Relaxed structures from a DFT study of a free-standing (001) film of 6 cation layers cut from tetragonal (P42/nmc) HfO2; indexed on a 3.6 × 3.6 × 5.2 Å cell, 2×1 cell, bare

They can include metastable forms, forms that only their symmetry keeps from distorting, and reference structures, such as a clean host or a free molecule. Many lattices were held, and may come from another functional. Learned potentials proposed many of the starting structures, and made any amorphous part.

A film (24 Hf and 48 O atoms), relaxed in r2SCAN+rVV10:
72
Lattice="10.0841 0 0 0 5.0421 0 0 0 29" pbc="T T F"
O 1.103 1.443 7.01
O 6.145 1.443 7.01
O 3.624 3.964 7.01
O 8.666 3.964 7.01
Hf 2.345 0.202 7.941
Hf 7.387 0.202 7.942
Hf 4.866 2.723 7.942
Hf 9.908 2.723 7.942
O 3.692 1.376 8.863
O 8.734 1.376 8.863
O 1.171 3.897 8.863
O 6.213 3.897 8.863
O 1.257 1.29 9.641
O 6.299 1.29 9.641
O 3.778 3.811 9.641
O 8.82 3.811 9.641
Hf 2.643 2.424 10.603
Hf 7.685 2.424 10.603
Hf 0.122 4.946 10.603
Hf 5.164 4.945 10.603
O 3.896 1.181 11.588
O 8.939 1.182 11.588
O 1.375 3.703 11.588
O 6.417 3.703 11.588
O 1.383 1.172 12.203
O 6.425 1.172 12.203
O 3.903 3.693 12.203
O 8.946 3.693 12.203
Hf 0.108 2.42 13.202
Hf 5.15 2.42 13.202
Hf 2.629 4.941 13.202
Hf 7.671 4.941 13.202
O 3.905 1.146 14.208
O 8.947 1.146 14.208
O 1.384 3.667 14.208
O 6.426 3.667 14.208
O 1.381 1.144 14.793
O 6.423 1.144 14.793
O 3.902 3.665 14.793
O 8.944 3.665 14.793
Hf 2.627 2.422 15.798
Hf 7.669 2.422 15.798
Hf 0.106 4.943 15.799
Hf 5.148 4.943 15.799
O 3.869 1.141 16.797
O 8.911 1.141 16.797
O 1.348 3.662 16.797
O 6.39 3.662 16.797
O 1.336 1.146 17.413
O 6.378 1.146 17.413
O 3.857 3.667 17.412
O 8.899 3.667 17.413
Hf 0.091 2.397 18.398
Hf 5.133 2.397 18.398
Hf 2.612 4.918 18.398
Hf 7.654 4.918 18.398
O 3.748 1.262 19.359
O 8.79 1.262 19.36
O 1.227 3.782 19.359
O 6.269 3.783 19.359
O 1.142 1.347 20.137
O 6.184 1.347 20.137
O 3.663 3.868 20.137
O 8.705 3.868 20.137
Hf 4.838 0.172 21.058
Hf 9.88 0.172 21.059
Hf 2.317 2.693 21.058
Hf 7.359 2.693 21.058
O 3.596 1.414 21.99
O 8.638 1.414 21.99
O 1.075 3.935 21.99
O 6.117 3.935 21.99

A film (24 Hf and 48 O atoms), relaxed in r2SCAN+rVV10:
72
Lattice="10.0841 0 0 0 5.0421 0 0 0 29.5" pbc="T T F"
O 0.516 2.515 7.012
O 6.261 2.381 7.129
O 3.318 3.075 7.182
O 8.432 4.808 7.211
Hf 2.028 1.752 7.938
Hf 7.305 1.098 8.108
Hf 9.685 3.743 8.236
Hf 4.886 3.195 8.343
O 0.971 0.12 8.668
O 5.827 4.961 8.686
O 8.719 2.095 9.262
O 3.623 1.759 9.402
O 1.167 2.542 9.632
O 6.219 2.22 9.764
O 3.955 4.175 10.084
O 8.848 4.501 10.056
Hf 0.135 0.896 10.537
Hf 5.057 0.734 10.616
Hf 2.655 3.039 11.03
Hf 7.684 3.059 10.999
O 1.438 4.677 11.403
O 6.448 4.603 11.457
O 8.778 1.522 11.942
O 3.727 1.492 12.034
O 1.157 1.977 12.268
O 6.227 1.964 12.337
O 3.443 3.883 12.801
O 8.511 3.896 12.758
Hf 2.222 0.423 13.248
Hf 7.271 0.415 13.242
Hf 9.787 2.627 13.649
Hf 4.764 2.618 13.68
O 0.909 4.214 14.094
O 5.961 4.221 14.117
O 3.661 1.078 14.648
O 8.709 1.088 14.616
O 1.18 1.545 14.937
O 6.221 1.542 14.971
O 8.979 3.46 15.436
O 3.953 3.451 15.464
Hf 0.109 5.034 15.9
Hf 5.154 5.034 15.921
Hf 2.638 2.202 16.32
Hf 7.681 2.209 16.319
O 1.425 3.797 16.77
O 6.467 3.791 16.787
O 3.723 0.679 17.279
O 8.765 0.68 17.261
O 1.169 1.125 17.636
O 6.215 1.123 17.653
O 3.447 3.05 18.106
O 8.501 3.057 18.095
Hf 2.231 4.607 18.588
Hf 7.273 4.603 18.593
Hf 4.758 1.814 18.977
Hf 9.803 1.815 18.968
O 0.917 3.392 19.478
O 5.962 3.39 19.488
O 3.631 0.349 19.883
O 8.675 0.354 19.876
O 1.138 0.714 20.406
O 6.179 0.712 20.418
O 3.854 2.754 20.742
O 8.891 2.76 20.73
Hf 0.043 4.207 21.33
Hf 5.086 4.206 21.34
Hf 2.603 1.53 21.575
Hf 7.647 1.535 21.574
O 1.376 3.025 22.228
O 6.422 3.026 22.237
O 3.86 0.299 22.488
O 8.907 0.304 22.481
